Relaxed structures from a DFT study of these cases:
- cleavage on the (100) plane of HfO2 (P21/c); baddeleyite structure, axes a < b < c, β = 100°
- the (100) surface of HfO2 (P21/c); baddeleyite structure, axes a < b < c, β = 100°, cut between atomic planes 0.72 Å apart, with O outermost on both sides

They can include metastable forms, forms that only their symmetry keeps from distorting, and reference structures, such as a clean host or a free molecule. Many lattices were held, and may come from another functional. Learned potentials proposed many of the starting structures, and made any amorphous part.

A slab (16 Hf and 32 O atoms), relaxed in r2SCAN with the first 12 atoms held:
48
Lattice="5.1801 0 0 0 5.2809 0 0 0 33.4" pbc="T T F"
O 3.844 2.047 14.429
O 3.926 4.687 14.429
Hf 2.373 0.756 15.292
Hf 0.217 3.397 15.292
O 0.849 1.639 16.327
O 1.741 4.279 16.327
O 3.439 0.785 17.043
O 4.331 3.426 17.043
Hf 4.963 1.668 18.079
Hf 2.807 4.309 18.079
O 1.254 0.377 18.941
O 1.336 3.018 18.941
O 1.848 1.661 6.709
O 4.298 4.311 6.958
Hf 0.569 0.374 7.549
Hf 3.067 2.922 7.842
O 4.529 1.604 8.505
O 1.512 4.182 8.6
O 1.933 1.567 9.25
O 3.926 3.881 9.62
Hf 0.268 2.564 10.237
Hf 2.443 5.162 10.305
O 0.68 0.744 11.208
O 1.663 3.53 11.31
O 4.299 2.576 11.983
O 3.362 0.007 12.082
Hf 4.97 0.832 13.032
Hf 2.807 3.468 13.048
O 1.333 2.177 13.887
O 1.246 4.819 13.915
O 3.934 0.246 19.455
O 3.847 2.888 19.483
Hf 2.373 1.597 20.323
Hf 0.21 4.233 20.338
O 1.818 5.058 21.288
O 0.881 2.488 21.388
O 3.517 1.535 22.061
O 4.501 4.321 22.162
Hf 4.912 2.5 23.134
Hf 2.737 5.184 23.065
O 1.254 1.184 23.75
O 3.247 3.498 24.12
O 3.668 0.882 24.77
O 0.651 3.461 24.865
Hf 2.113 2.143 25.528
Hf 4.611 4.691 25.821
O 0.882 0.754 26.412
O 3.332 3.404 26.661

A slab (16 Hf and 32 O atoms), relaxed in r2SCAN with the first 12 atoms held:
48
Lattice="5.1801 0 0 0 5.2809 0 0 0 31.9" pbc="T T F"
O 3.845 2.047 13.712
O 3.927 4.688 13.712
Hf 2.374 0.756 14.575
Hf 0.218 3.397 14.575
O 0.85 1.639 15.61
O 1.742 4.28 15.61
O 3.44 0.786 16.327
O 4.332 3.426 16.327
Hf 4.964 1.668 17.362
Hf 2.808 4.309 17.362
O 1.255 0.378 18.224
O 1.337 3.018 18.224
O 4.252 1.598 6.31
O 3.532 4.237 6.31
Hf 4.822 0.004 7.337
Hf 2.96 2.644 7.336
O 1.365 1.346 8.092
O 1.235 3.985 8.092
O 3.859 1.179 8.771
O 3.92 3.821 8.772
Hf 0.261 2.552 9.533
Hf 2.337 5.193 9.533
O 0.854 0.801 10.568
O 1.744 3.442 10.567
O 4.349 2.588 11.295
O 3.428 5.228 11.295
Hf 4.955 0.827 12.324
Hf 2.82 3.467 12.324
O 1.341 2.176 13.185
O 1.252 4.816 13.185
O 3.93 0.249 18.751
O 3.841 2.889 18.751
Hf 2.362 1.598 19.613
Hf 0.227 4.238 19.613
O 0.833 2.477 20.642
O 1.754 5.118 20.642
O 3.438 1.623 21.37
O 4.328 4.264 21.369
Hf 4.92 2.513 22.404
Hf 2.845 5.153 22.403
O 1.262 1.245 23.165
O 1.322 3.886 23.166
O 3.946 1.08 23.845
O 3.816 3.72 23.845
Hf 2.222 2.421 24.601
Hf 0.36 5.061 24.6
O 1.65 0.828 25.627
O 0.93 3.467 25.627
